Relaxed point defects in BaZrO3 (P63/mmc)

Each is one defect in a periodic cell, named by the atoms that it adds and removes. Nearby atoms may have rearranged, and its site needn't be the most stable one. Unless it was free, the lattice is the bulk crystal's, which may come from another functional.

O in place of one Ba atom (Ba17O55Zr18, charge -4), loosely relaxed in r2SCAN:
90
Lattice="9.0198 5.2076 0 0 10.4152 0 0 0 14.8103" pbc="T T T"
Zr 0.015 0.041 0.046
Zr 3.002 5.181 0.014
O 8.995 13.776 1.108
O 3.16 3.482 1.185
O 1.595 6.101 1.211
O 4.49 6.071 1.242
O 4.405 11.191 1.173
O 7.468 5.793 1.277
O 1.429 11.08 1.408
O 7.346 11.3 1.355
O 5.654 8.827 1.508
Ba 6.015 13.794 1.528
Ba 2.994 8.689 1.597
Zr 2.985 1.727 2.214
Zr 0.006 6.834 2.227
Zr 6.102 6.998 2.197
Ba 3.008 5.182 3.615
O 1.397 7.717 3.643
Ba 6.015 10.393 3.636
O 4.447 12.856 3.648
Ba 9.003 5.239 3.664
O 7.372 7.649 3.703
O 1.725 2.547 3.821
O 5.925 5.346 3.788
O 4.597 7.675 3.826
O 2.987 10.55 3.823
O 8.97 10.623 3.828
O 7.695 13.015 3.766
Zr 6.005 6.936 5.168
Zr 0.058 7.013 5.175
Zr 3.069 12.167 5.179
Ba 0.016 3.48 5.739
Ba 3.051 8.692 5.832
Ba 6.059 13.884 5.818
O 3.287 3.625 6.076
O 1.684 6.115 6.095
O 7.646 6.084 6.142
O 6.235 8.804 6.102
O 0.257 8.85 6.103
O 4.679 11.31 6.166
O 1.593 1.071 6.463
O 4.616 6.237 6.524
O 7.643 11.443 6.455
Zr 0.011 0.043 7.444
Zr 2.994 5.184 7.421
Zr 6.074 10.399 7.433
O 1.437 4.157 8.382
O 4.455 9.396 8.412
O 7.477 14.567 8.401
O 4.388 4.324 8.732
O 2.756 6.81 8.746
O 1.423 9.587 8.722
O 5.844 12.029 8.746
O 8.744 6.784 8.817
O 7.393 9.52 8.779
Ba 6.022 6.952 8.947
Ba 3.027 12.128 8.969
Ba 9.003 12.121 9.016
Zr 2.995 8.636 9.647
Zr 6.009 3.474 9.665
Zr 0.063 3.459 9.817
O 1.479 2.564 10.968
O 0.252 5.098 10.989
O 6.161 5.064 11.014
O 4.366 7.796 11.028
O 3.163 10.256 11.082
Ba 6.042 10.449 11.114
O 7.358 13.019 11.099
Ba 0.043 0.086 11.184
O 4.635 2.737 11.18
Ba 2.964 5.143 11.163
O 1.615 8.027 11.179
O 7.675 8.026 11.365
Zr 3.089 8.722 12.586
Zr 6.043 13.807 12.624
Zr 8.761 8.753 12.988
Ba 5.901 6.799 13.157
O 7.608 10.452 13.2
Ba 2.998 1.778 13.273
Ba 0.168 7.125 13.277
O 0.272 1.559 13.511
O 4.529 4.452 13.544
O 4.752 9.479 13.476
O 7.659 14.753 13.503
O 1.588 4.329 13.551
O 3.051 6.905 13.556
O 1.669 9.589 13.726
O 5.835 12.248 13.804
O 7.391 8.421 14.469
Zr 6.231 10.208 14.786

O in place of one Ba atom (Ba17O55Zr18, charge -1, atomic moments summing to 0.9 μB), loosely relaxed in r2SCAN:
90
Lattice="9.0198 5.2076 0 0 10.4152 0 0 0 14.8103" pbc="T T T"
Zr 5.975 10.369 0.012
Zr 9.007 15.595 0.008
O 5.771 8.477 0.833
O 3.204 3.371 1.025
O 0.063 8.544 1.099
O 1.504 11.066 1.242
O 7.476 5.763 1.276
O 4.465 5.943 1.311
O 1.604 6.002 1.269
O 4.484 11.087 1.307
O 7.362 11.276 1.267
Ba 6.018 13.799 1.543
Ba 2.98 8.644 1.57
Zr 6.018 6.896 2.098
Zr 2.912 1.744 2.198
Zr 9.007 11.984 2.212
O 7.653 8.472 2.777
Ba 2.893 5.136 3.631
O 4.934 7.92 3.612
Ba 0.056 10.317 3.601
O 1.73 2.588 3.695
O 1.442 7.69 3.702
Ba 5.972 10.543 3.71
O 4.427 12.902 3.668
O 7.698 12.997 3.657
O 6.031 5.465 3.781
O 7.793 7.553 3.767
O 2.938 10.576 3.794
O 0.006 5.419 3.851
Zr 3.002 1.783 5.154
Zr 0.009 7.016 5.17
Zr 5.922 6.979 5.213
Ba 6.018 3.509 5.795
Ba 2.957 8.773 5.845
Ba 0.034 3.553 5.934
O 3.111 3.655 6.049
O 0.091 8.9 6.018
O 6.199 8.856 6.006
O 4.344 6.334 6.201
O 1.42 1.099 6.28
O 7.439 6.116 6.299
O 4.478 11.275 6.276
O 7.41 11.531 6.252
O 1.42 6.103 6.37
Zr 2.993 5.209 7.429
Zr 9.014 5.241 7.398
Zr 6.038 10.428 7.396
O 4.625 4.38 8.47
O 4.635 9.339 8.538
O 1.587 9.537 8.458
O 7.613 9.573 8.51
O 1.64 4.14 8.595
O 7.654 14.561 8.583
O 2.945 6.78 8.781
O 8.934 6.799 8.78
O 5.913 12.002 8.755
Ba 0.014 6.913 9.003
Ba 6.033 6.926 9.029
Ba 3.009 12.123 8.977
Zr 3.024 8.656 9.625
Zr 6.032 13.862 9.636
Zr 0.016 3.449 9.698
O 6.128 5.051 11.025
O 3.059 10.264 10.984
O 4.573 2.78 11.097
O 0.094 5.048 11.059
Ba 2.99 5.191 11.127
O 4.353 7.826 11.133
O 1.589 7.954 11.099
O 7.592 7.987 11.13
Ba 0.005 10.409 11.146
Ba 6.011 10.407 11.126
O 7.325 12.989 11.143
O 1.314 2.604 11.173
Zr 5.991 3.472 12.576
Zr 2.993 8.687 12.56
Zr 8.991 8.684 12.66
Ba 5.991 6.948 13.192
Ba 2.991 12.132 13.232
Ba 9.004 12.17 13.25
O 4.516 9.711 13.436
O 1.597 4.399 13.475
O 4.521 4.565 13.489
O 1.475 9.676 13.499
O 7.465 9.764 13.465
O 7.584 14.718 13.534
O 8.895 6.89 13.593
O 2.973 7.003 13.698
O 5.859 12.214 13.711
Zr 2.977 5.162 14.806

O in place of one Ba atom (Ba17O55Zr18, charge -3, atomic moments summing to 0.9 μB), loosely relaxed in r2SCAN:
90
Lattice="9.0198 5.2076 0 0 10.4152 0 0 0 14.8103" pbc="T T T"
Zr 0.013 0.045 0.036
Zr 3.018 5.194 0.026
Zr 6.131 10.306 0.029
O 3.151 3.481 1.181
O 7.42 5.898 1.168
O 1.544 6.115 1.152
O 4.396 11.186 1.154
O 8.965 13.832 1.166
O 4.437 6.077 1.308
O 5.684 8.796 1.438
O 1.424 11.116 1.377
O 7.317 11.34 1.363
Ba 2.978 8.685 1.61
Ba 6.015 13.837 1.566
Zr 2.962 1.745 2.223
Zr 6.073 6.995 2.233
Zr 9.015 12.046 2.234
Ba 2.989 5.178 3.641
O 1.404 7.692 3.643
O 4.447 12.843 3.643
Ba 9.011 5.236 3.659
O 7.374 7.65 3.716
Ba 6.031 10.38 3.654
O 1.729 2.554 3.813
O 5.935 5.348 3.776
O 4.619 7.705 3.842
O 2.964 10.546 3.806
O 8.955 10.618 3.813
O 7.699 13.024 3.788
Zr 6.021 6.934 5.189
Zr 0.055 6.999 5.179
Zr 3.072 12.153 5.176
Ba 0.029 3.476 5.72
Ba 3.053 8.683 5.835
Ba 6.058 13.884 5.819
O 3.276 3.597 6.096
O 7.65 6.045 6.136
O 1.674 6.073 6.092
O 0.264 8.824 6.121
O 6.242 8.781 6.137
O 4.678 11.272 6.138
O 1.594 1.038 6.442
O 7.63 11.425 6.441
O 4.614 6.205 6.503
Zr 0.023 0.021 7.433
Zr 3.006 5.181 7.414
Zr 6.063 10.406 7.427
O 1.454 4.161 8.419
O 4.468 9.401 8.443
O 7.487 14.58 8.439
O 2.766 6.812 8.735
O 1.419 9.583 8.739
O 5.822 12.033 8.74
O 4.389 4.333 8.751
O 8.786 6.797 8.79
O 7.408 9.555 8.779
Ba 6.019 6.938 8.971
Ba 3.01 12.128 9.01
Ba 8.999 12.12 9.038
Zr 2.994 8.632 9.645
Zr 0.029 3.447 9.744
Zr 6.004 13.879 9.665
O 6.145 5.049 11.046
O 4.37 7.801 11.038
O 1.379 2.594 11.068
O 0.215 5.043 11.051
O 3.134 10.252 11.087
Ba 6.017 10.427 11.101
O 7.348 12.997 11.102
Ba 0.042 0.05 11.167
O 4.622 2.737 11.198
Ba 2.997 5.166 11.163
O 1.621 7.984 11.188
O 7.635 7.995 11.287
Zr 3.085 8.71 12.595
Zr 6.047 13.825 12.628
Zr 8.94 8.726 12.771
Ba 5.965 6.845 13.182
O 7.596 10.325 13.226
Ba 3.023 1.757 13.295
Ba 0.155 7.103 13.303
O 0.222 1.572 13.481
O 1.673 4.327 13.49
O 4.744 9.498 13.473
O 7.689 14.731 13.486
O 4.589 4.481 13.595
O 3.075 6.91 13.569
O 1.652 9.578 13.726
O 5.861 12.233 13.798
O 7.537 8.654 14.397

O in place of one Ba atom (Ba17O55Zr18, charge +1, atomic moments summing to 0.9 μB), loosely relaxed in r2SCAN:
90
Lattice="9.0198 5.2076 0 0 10.4152 0 0 0 14.8103" pbc="T T T"
Zr 5.982 10.403 -0.001
O 7.296 5.926 1.018
O 1.404 6.156 0.983
O 5.771 8.671 1.129
O 4.35 11.209 1.148
O 3.066 3.502 1.182
O 1.374 11.126 1.343
O 7.246 11.387 1.309
O 8.894 13.921 1.289
Ba 5.919 3.434 1.437
O 4.298 6.061 1.41
Ba 2.937 8.705 1.479
Zr 5.919 6.919 2.115
Zr 8.945 12.136 2.112
Zr 2.864 1.778 2.211
O 8.298 9.03 2.698
O 7.804 7.987 3.425
O 8.875 9.986 3.49
O 1.352 7.328 3.622
Ba 5.81 10.504 3.613
O 4.389 12.914 3.627
Ba 0.035 0.055 3.66
Ba 2.947 5.077 3.675
O 6.259 5.534 3.714
O 1.67 2.519 3.835
O 4.888 7.855 3.762
O 2.952 10.526 3.766
O 7.688 12.665 3.808
Zr 3.041 12.146 5.186
Zr 6.002 6.939 5.256
Zr 0.063 7.041 5.264
Ba 3.086 8.74 5.906
Ba 6.017 13.837 5.867
O 1.563 5.864 6.022
O 7.741 6.16 6.028
O 4.692 11.234 6.045
O 0.262 8.813 6.062
O 6.296 8.767 6.101
Ba 0.064 3.441 6.157
O 3.257 3.524 6.175
O 4.564 6.159 6.323
O 1.628 0.953 6.446
O 7.649 11.378 6.417
Zr 0.001 0.032 7.442
Zr 2.984 5.181 7.43
Zr 6.045 10.415 7.41
O 4.443 9.438 8.401
O 7.43 14.651 8.372
O 1.465 4.227 8.494
O 2.783 6.892 8.588
O 5.811 12.077 8.648
O 4.405 4.418 8.719
O 8.827 6.878 8.668
O 1.352 9.559 8.717
O 7.417 9.564 8.723
Ba 2.99 1.728 9.025
Ba 5.992 6.946 9.056
Ba 8.988 12.139 9.056
Zr 5.987 3.465 9.634
Zr 2.974 8.668 9.625
Zr 8.991 8.667 9.734
O 4.342 7.841 11.02
O 7.338 13.032 11.038
Ba 0.006 0.018 11.148
O 1.328 2.618 11.085
O 0.065 5.054 11.11
O 6.105 5.064 11.069
Ba 3.002 5.208 11.125
O 3.032 10.258 11.058
Ba 6.017 10.425 11.144
O 4.594 2.761 11.156
O 1.602 7.91 11.155
O 7.614 7.946 11.193
Zr 6.017 3.495 12.576
Zr 3.001 8.679 12.571
Zr 9.017 8.69 12.664
Ba 5.995 6.968 13.214
Ba 3.022 12.141 13.227
Ba 9.012 12.164 13.203
O 1.699 4.318 13.419
O 4.611 9.591 13.44
O 0.028 1.644 13.528
O 7.701 14.653 13.478
O 3.125 6.923 13.592
O 7.517 9.69 13.578
O 5.953 12.16 13.619
O 4.632 4.481 13.697
O 1.559 9.561 13.707
Zr 2.935 5.193 14.793
Zr 8.974 5.253 14.808

O in place of one Zr atom (Ba18O55Zr17, charge -2), loosely relaxed in r2SCAN:
90
Lattice="9.0198 5.2076 0 0 10.4152 0 0 0 14.8103" pbc="T T T"
Zr 3.055 5.229 0.033
Zr 0.043 10.38 0.033
O 4.479 6.181 1.094
O 0.235 8.692 1.13
O 7.506 11.353 1.133
O 1.5 0.888 1.219
O 3.29 3.513 1.225
O 6.242 8.699 1.193
O 1.562 5.882 1.337
O 7.584 5.909 1.326
O 4.554 11.096 1.437
Ba 3.066 8.72 1.627
Ba 6.052 13.852 1.597
Ba 0.006 3.468 1.681
Zr 0.033 6.918 2.203
Zr 6.059 6.95 2.205
Zr 3.048 12.166 2.23
O 4.733 7.866 3.637
O 7.752 13.096 3.617
O 1.749 2.655 3.672
Ba 3.009 5.191 3.736
O 5.829 5.355 3.667
O 1.459 7.606 3.706
O 7.451 7.574 3.72
Ba 0.03 10.424 3.74
Ba 6.026 10.405 3.714
O 2.853 10.56 3.741
O 8.863 10.595 3.687
O 4.482 12.808 3.75
Zr 6.003 6.923 5.143
Zr 9.018 12.156 5.141
Zr 3.012 12.136 5.164
Ba 3.004 8.682 5.847
Ba 6.002 13.872 5.827
O 1.348 1.008 6.134
O 3.175 3.52 6.15
O 4.328 6.226 6.102
O 0.142 8.731 6.135
O 7.343 11.436 6.092
Ba 0.006 3.466 6.167
O 1.408 5.944 6.23
O 7.389 5.855 6.203
O 6.15 8.697 6.165
O 4.415 11.106 6.243
Zr 0.003 0.023 7.425
Zr 2.998 5.187 7.423
Zr 6.067 10.395 7.421
O 4.633 4.472 8.533
O 8.852 6.943 8.495
O 1.635 9.71 8.54
O 7.652 9.711 8.505
O 1.651 4.171 8.553
O 5.935 12.11 8.619
O 2.915 6.89 8.657
O 4.691 9.392 8.663
O 7.718 14.604 8.696
Ba 3.01 1.755 8.875
Ba 0.042 6.881 8.913
Ba 6.071 6.953 8.87
Zr 3.023 8.699 9.666
Zr 6.031 13.886 9.651
Zr 0.044 3.438 9.982
O 1.443 2.309 10.847
O 7.413 7.927 10.85
O 0.291 5.205 10.899
Ba 3.043 5.244 11.033
O 1.522 8.083 11.047
Ba 6.022 10.401 11.005
Ba 9.006 15.607 11.05
O 4.59 2.803 11.056
O 6.119 5.064 11.067
O 3.234 10.225 11.111
O 4.232 7.748 11.225
O 7.265 12.998 11.223
Zr 5.981 3.557 12.604
Zr 2.898 8.635 12.607
Ba 2.984 1.74 13.007
Ba 6.263 7.236 13.064
Ba 8.905 11.744 13.08
O 0.663 3.049 13.245
O 7.08 9.82 13.313
O 4.253 4.446 13.383
O 1.378 9.866 13.381
O 7.466 4.551 13.621
O 2.596 6.848 13.585
O 4.297 9.456 13.842
O 5.744 12.324 13.791
O 8.853 7.31 14.013
O 1.124 4.174 14.084
Zr 5.963 10.436 14.775

O in place of one Zr atom (Ba18O55Zr17, charge -4), loosely relaxed in r2SCAN:
90
Lattice="9.0198 5.2076 0 0 10.4152 0 0 0 14.8103" pbc="T T T"
Zr 3.101 5.225 -0.001
Zr 5.938 10.452 0.008
Zr 9.013 15.539 0.004
Ba 0.001 3.466 0.77
O 1.41 5.892 1.186
O 7.412 5.85 1.237
O 1.33 1.039 1.268
O 3.235 3.52 1.287
O 6.186 8.733 1.303
O 7.333 11.497 1.276
O 4.327 6.276 1.416
O 0.231 8.724 1.406
O 4.39 11.036 1.386
Ba 3.001 8.674 1.635
Ba 6.005 3.468 1.653
Zr 9.016 12.094 2.24
Zr 2.949 1.747 2.256
Zr 6.048 6.964 2.259
Ba -0.001 0.039 3.697
Ba 2.976 5.171 3.716
O 5.803 5.337 3.747
O 1.482 7.541 3.748
Ba 6.052 10.372 3.697
O 8.824 10.594 3.734
O 4.495 12.745 3.743
O 1.778 2.668 3.789
O 7.443 7.526 3.766
O 4.742 7.911 3.8
O 2.783 10.548 3.75
O 7.745 13.111 3.77
Zr 0.007 6.937 5.164
Zr 5.995 6.907 5.191
Zr 3.047 12.118 5.182
Ba 6.027 13.858 5.838
Ba 3.006 8.653 5.86
Ba 0.024 3.451 6.006
O 1.414 0.985 6.232
O 3.3 3.467 6.214
O 7.443 5.801 6.168
O 1.447 5.875 6.191
O 4.372 6.194 6.225
O 4.482 11.02 6.166
O 7.409 11.418 6.236
O 6.254 8.635 6.304
O 0.218 8.676 6.254
Zr 9.005 5.249 7.445
Zr 2.954 5.14 7.468
Zr 6.043 10.373 7.468
O 1.561 4.045 8.413
O 8.779 6.964 8.491
O 2.765 6.894 8.64
O 4.584 9.406 8.634
O 5.8 12.14 8.609
O 4.528 4.512 8.726
O 1.524 9.731 8.676
O 7.571 9.79 8.677
O 7.6 14.632 8.659
Ba 8.964 12.185 8.769
Ba 2.98 1.73 8.896
Ba 6.019 6.933 8.871
Zr 2.963 8.66 9.692
Zr 6.001 13.861 9.714
Zr 9.01 8.62 9.932
O 0.693 5.363 10.622
O 1.403 2.351 10.834
O 7.396 7.754 10.811
Ba 8.987 5.24 11.136
O 4.276 7.737 11.104
O 3.194 10.245 11.138
Ba 5.963 10.378 11.134
O 7.253 12.871 11.135
O 4.555 2.836 11.171
O 6.208 4.988 11.182
Ba 3.219 5.225 11.223
O 1.541 8.11 11.16
O 8.614 10.041 11.456
Zr 3.009 8.689 12.626
Zr 6.046 13.848 12.669
Ba 2.679 1.857 13.066
Ba 6.307 7.165 13.073
Ba 0.091 6.636 13.178
O 1.837 4.288 13.625
O 8.859 6.685 13.621
O 2.871 6.927 13.627
O 4.628 9.362 13.632
O 4.782 4.66 13.711
O 1.65 9.689 13.736
O 5.591 12.152 13.682
O 7.749 14.338 13.666
O 7.422 9.761 13.75

O in place of one Zr atom (Ba18O55Zr17, charge -6), loosely relaxed in r2SCAN:
90
Lattice="9.0198 5.2076 0 0 10.4152 0 0 0 14.8103" pbc="T T T"
Zr 3.039 5.247 0.002
Zr 0.006 10.392 0.014
Zr 5.974 10.448 0.06
O 3.165 3.379 1.106
O 0.189 8.567 1.169
O 6.174 8.579 1.151
O 1.415 5.714 1.324
Ba 9 8.612 1.339
O 7.434 5.718 1.372
O 1.422 11.185 1.42
O 7.379 11.286 1.408
O 4.31 6.144 1.495
O 4.479 10.972 1.49
Ba 3.04 8.66 1.637
Ba 6.027 13.818 1.647
Zr 0.044 6.876 2.27
Zr 6.034 6.887 2.279
Zr 3.002 12.126 2.271
O 1.769 2.615 3.716
O 7.496 7.547 3.684
O 1.494 7.565 3.669
Ba 0.048 10.374 3.743
O 4.499 12.805 3.703
O 7.792 13.105 3.723
Ba 2.994 5.164 3.751
O 5.815 5.335 3.803
O 4.79 7.892 3.796
Ba 6.073 10.395 3.84
O 2.885 10.528 3.846
O 8.883 10.561 3.832
Zr 0.007 6.937 5.23
Zr 6.064 6.924 5.222
Zr 3.134 12.082 5.226
Ba 6.013 13.875 5.929
Ba 0.118 3.403 5.974
Ba 3.092 8.677 5.951
O 3.217 3.551 6.101
O 7.571 5.823 6.074
O 1.581 6.001 6.181
O 0.3 8.747 6.164
O 6.312 8.695 6.22
O 4.609 11.183 6.207
O 7.358 11.609 6.19
O 1.55 0.961 6.34
O 4.522 6.224 6.337
Zr 0.006 0.015 7.461
Zr 2.995 5.143 7.477
Zr 6.284 10.246 7.669
O 8.311 9.959 7.954
O 4.291 9.397 8.327
O 8.783 6.95 8.439
O 1.752 4.1 8.588
O 4.575 4.298 8.602
O 7.558 14.609 8.598
O 2.875 6.811 8.768
O 1.402 9.61 8.783
O 5.938 11.994 8.801
Ba 2.968 1.717 8.929
Ba 0.047 6.987 8.959
Ba 5.952 6.834 9.086
O 6.62 9.229 9.419
Zr 3.032 8.681 9.693
Zr 6.02 13.818 9.734
Zr 8.812 8.715 9.815
O 1.417 2.524 10.804
O 0.081 5.22 10.826
Ba 2.842 5.066 11.037
O 7.681 7.493 11.009
O 6.073 5.01 11.092
Ba 9.017 5.263 11.124
O 3.102 10.261 11.08
O 4.31 7.845 11.212
O 1.608 7.922 11.235
O 7.303 13.008 11.239
O 4.574 2.772 11.252
Ba 5.875 10.559 11.34
Zr 5.988 3.562 12.686
Zr 2.966 8.688 12.663
Ba 2.527 1.96 13.057
Ba 0.023 6.554 13.089
Ba 6.415 7.204 13.142
O 1.821 4.513 13.46
O 1.513 9.852 13.515
O 7.645 14.804 13.524
O 7.32 9.831 13.581
O 4.706 4.767 13.693
O 4.498 9.603 13.667
O 5.829 12.344 13.922
O 8.956 6.987 14.035
O 2.799 7.155 13.968

O in place of one Zr atom (Ba18O55Zr17, charge -1, atomic moments summing to 0.9 μB), loosely relaxed in r2SCAN:
90
Lattice="9.0198 5.2076 0 0 10.4152 0 0 0 14.8103" pbc="T T T"
Zr 3.109 5.275 0.054
Zr 0.042 10.313 0.058
O 4.485 6.209 1.114
O 0.227 8.672 1.145
O 1.481 0.931 1.164
O 3.245 3.516 1.189
O 6.228 8.714 1.22
O 7.489 11.364 1.156
O 1.511 5.835 1.262
O 7.598 5.961 1.28
O 4.536 11.124 1.414
Ba 6.048 13.837 1.627
Ba 0.015 3.453 1.667
Ba 3.081 8.731 1.656
Zr 3.029 1.76 2.229
Zr 0.035 6.883 2.223
Zr 6.089 6.963 2.235
O 7.749 13.07 3.629
O 1.724 2.647 3.673
O 5.865 5.357 3.669
O 1.46 7.599 3.692
O 7.462 7.596 3.727
O 4.73 7.85 3.651
Ba 6.028 10.41 3.729
O 2.861 10.565 3.723
O 8.888 10.574 3.692
O 4.461 12.836 3.735
Ba 0.025 0.015 3.765
Ba 3.006 5.185 3.768
Zr 6 6.929 5.164
Zr 0 6.951 5.158
Zr 3.011 12.136 5.166
Ba 5.999 13.878 5.85
Ba 3.009 8.68 5.864
O 1.355 0.996 6.132
Ba 0.004 3.468 6.107
O 3.139 3.518 6.148
O 4.35 6.201 6.116
O 0.133 8.736 6.133
O 7.366 11.421 6.114
O 7.413 5.894 6.22
O 1.42 5.953 6.231
O 6.136 8.703 6.172
O 4.433 11.131 6.241
Zr 0.009 0.028 7.436
Zr 2.99 5.178 7.432
Zr 6.068 10.395 7.435
O 4.628 4.447 8.526
O 1.636 9.682 8.527
O 7.651 9.68 8.524
O 1.659 4.185 8.595
O 8.923 6.919 8.56
O 5.942 12.104 8.632
O 2.937 6.884 8.657
O 4.684 9.406 8.664
O 7.705 14.613 8.683
Ba 2.998 1.752 8.931
Ba 0.03 6.899 8.925
Ba 6.066 6.947 8.891
Zr 3.025 8.69 9.656
Zr 6.031 13.887 9.65
Zr 0.008 3.467 9.961
O 0.242 5.207 10.917
O 7.428 7.916 10.873
O 1.456 2.392 10.964
Ba 3.026 5.23 11.041
O 1.532 8.063 11.048
Ba 6.009 10.413 11.039
O 4.602 2.79 11.072
O 6.106 5.068 11.065
Ba 8.995 5.199 11.055
O 3.195 10.226 11.114
O 4.246 7.767 11.221
O 7.287 13.015 11.219
Zr 5.983 3.55 12.598
Zr 2.9 8.642 12.606
Ba 6.206 7.191 13.049
Ba 2.989 1.742 13.078
O 0.422 3.165 13.064
Ba 8.906 11.803 13.074
O 4.286 4.468 13.407
O 1.384 9.848 13.402
O 7.143 9.796 13.366
O 7.484 4.535 13.618
O 2.602 6.841 13.579
O 8.928 7.304 13.783
O 4.327 9.459 13.815
O 5.753 12.297 13.756
O 1.191 3.998 13.879
Zr 5.976 10.43 14.781

O in place of one Zr atom (Ba18O55Zr17, charge -3, atomic moments summing to 0.9 μB), loosely relaxed in r2SCAN:
90
Lattice="9.0198 5.2076 0 0 10.4152 0 0 0 14.8103" pbc="T T T"
Zr 5.942 10.459 0.009
Zr 9.013 15.554 0.001
Ba 0.007 3.469 0.781
O 1.414 5.896 1.185
O 7.415 5.855 1.234
O 1.342 1.027 1.263
O 3.226 3.513 1.271
O 6.188 8.725 1.274
O 7.344 11.488 1.271
O 4.337 6.267 1.411
O 0.218 8.71 1.382
O 4.407 11.04 1.38
Ba 2.998 8.669 1.633
Ba 6.009 3.47 1.65
Zr 0 6.885 2.245
Zr 2.954 1.748 2.254
Zr 6.049 6.965 2.256
Ba 0.002 0.031 3.687
Ba 2.984 5.17 3.701
O 5.813 5.34 3.75
O 1.481 7.55 3.746
Ba 6.05 10.38 3.696
O 8.836 10.587 3.742
O 4.489 12.76 3.742
O 1.774 2.66 3.784
O 7.448 7.537 3.763
O 4.748 7.905 3.8
O 2.796 10.549 3.752
O 7.746 13.103 3.773
Zr 0.015 6.936 5.165
Zr 6.006 6.905 5.189
Zr 3.051 12.113 5.181
Ba 3.019 8.655 5.85
Ba 6.025 13.854 5.841
Ba 0.026 3.449 5.911
O 3.277 3.462 6.232
O 7.458 5.8 6.163
O 1.462 5.873 6.187
O 4.498 11.035 6.17
O 7.424 11.415 6.242
O 1.422 0.988 6.253
O 4.39 6.195 6.25
O 6.265 8.633 6.31
O 0.227 8.676 6.258
Zr 9.009 5.223 7.43
Zr 2.964 5.146 7.458
Zr 6.062 10.37 7.468
O 1.543 4.085 8.465
O 8.734 6.956 8.509
O 2.765 6.885 8.647
O 4.578 9.405 8.622
O 5.799 12.136 8.618
O 7.602 14.622 8.644
O 4.527 4.511 8.723
O 1.513 9.729 8.692
O 7.581 9.813 8.704
Ba 8.971 12.182 8.776
Ba 5.977 6.929 8.858
Ba 3.013 12.127 8.877
Zr 2.966 8.656 9.686
Zr 6.008 13.868 9.705
Zr 0.016 3.336 9.832
O 0.573 5.324 10.745
O 1.392 2.328 10.807
O 7.363 7.876 10.836
O 4.278 7.739 11.101
O 3.167 10.238 11.13
Ba 5.925 10.415 11.137
O 7.261 12.88 11.134
O 4.56 2.848 11.17
O 6.225 5.016 11.165
Ba 3.204 5.232 11.211
O 1.545 8.056 11.161
Ba 9.014 15.59 11.156
O 8.598 9.916 11.54
Zr 3.015 8.686 12.627
Zr 6.038 13.861 12.664
Ba 2.665 1.863 13.06
Ba 6.285 7.152 13.124
Ba 0.074 6.701 13.251
O 1.838 4.31 13.599
O 8.857 6.696 13.614
O 2.882 6.943 13.645
O 4.637 9.384 13.614
O 7.746 14.361 13.65
O 4.782 4.678 13.698
O 1.633 9.678 13.713
O 7.443 9.79 13.734
O 5.607 12.166 13.685
Zr 3.098 5.224 14.806

O in place of one Zr atom (Ba18O55Zr17, charge -5, atomic moments summing to 0.9 μB), loosely relaxed in r2SCAN:
90
Lattice="9.0198 5.2076 0 0 10.4152 0 0 0 14.8103" pbc="T T T"
Zr 3.053 5.242 0.007
Zr 0.015 10.378 0.017
Zr 5.984 10.445 0.047
O 3.165 3.378 1.113
O 0.212 8.577 1.202
O 6.185 8.584 1.151
O 1.423 5.733 1.317
Ba 9.014 8.61 1.28
O 7.434 5.721 1.355
O 1.409 11.212 1.417
O 7.381 11.306 1.387
O 4.32 6.14 1.496
O 4.469 10.969 1.467
Ba 3.033 8.646 1.638
Ba 6.021 13.823 1.64
Zr 0.038 6.872 2.272
Zr 6.042 6.888 2.276
Zr 3.004 12.118 2.266
O 1.764 2.616 3.733
O 1.487 7.55 3.708
O 7.487 7.544 3.695
Ba 0.031 10.384 3.737
O 4.49 12.803 3.706
O 7.78 13.104 3.725
Ba 2.992 5.166 3.751
O 5.821 5.334 3.808
O 4.78 7.894 3.783
Ba 6.064 10.391 3.793
O 2.877 10.529 3.839
O 8.868 10.561 3.827
Zr 6.037 6.927 5.214
Zr 3.098 12.101 5.209
Zr 9.014 12.147 5.222
Ba 6.01 3.473 5.897
Ba 3.055 8.677 5.932
Ba 0.085 3.397 5.96
O 3.217 3.545 6.126
O 7.536 5.851 6.121
O 1.498 5.955 6.229
O 0.264 8.745 6.176
O 6.285 8.715 6.2
O 4.581 11.174 6.206
O 7.335 11.573 6.187
O 1.523 0.968 6.324
O 4.469 6.236 6.311
Zr -0.001 0.021 7.47
Zr 2.977 5.149 7.485
Zr 6.149 10.332 7.549
O 8.198 9.948 8.045
O 4.325 9.422 8.353
O 8.805 6.96 8.467
O 1.727 4.099 8.604
O 4.564 4.352 8.629
O 7.558 14.624 8.618
O 2.862 6.829 8.755
O 1.411 9.62 8.781
O 5.883 12.019 8.774
Ba 2.973 12.126 8.924
Ba 0.04 7.004 9.014
Ba 5.99 6.836 9.052
O 6.748 9.286 9.269
Zr 3.031 8.682 9.697
Zr 6.009 13.835 9.734
Zr 8.925 8.65 9.925
O 1.451 2.482 10.849
O 0.115 5.204 10.854
O 7.668 7.526 11.022
O 6.09 5.014 11.105
Ba 2.907 5.11 11.075
O 3.127 10.259 11.083
Ba 0.006 0.038 11.165
O 4.582 2.776 11.249
O 4.343 7.848 11.175
O 1.622 7.929 11.223
O 7.305 12.988 11.212
Ba 5.904 10.545 11.319
Zr 6.001 3.551 12.689
Zr 2.988 8.692 12.659
Ba 2.589 1.935 13.109
Ba 0.046 6.552 13.11
Ba 6.399 7.196 13.166
O 1.841 4.489 13.471
O 1.546 9.831 13.538
O 7.679 14.734 13.531
O 4.531 9.585 13.64
O 7.338 9.832 13.578
O 4.732 4.754 13.708
O 2.836 7.134 13.933
O 5.802 12.319 13.889
O 8.956 6.949 13.991
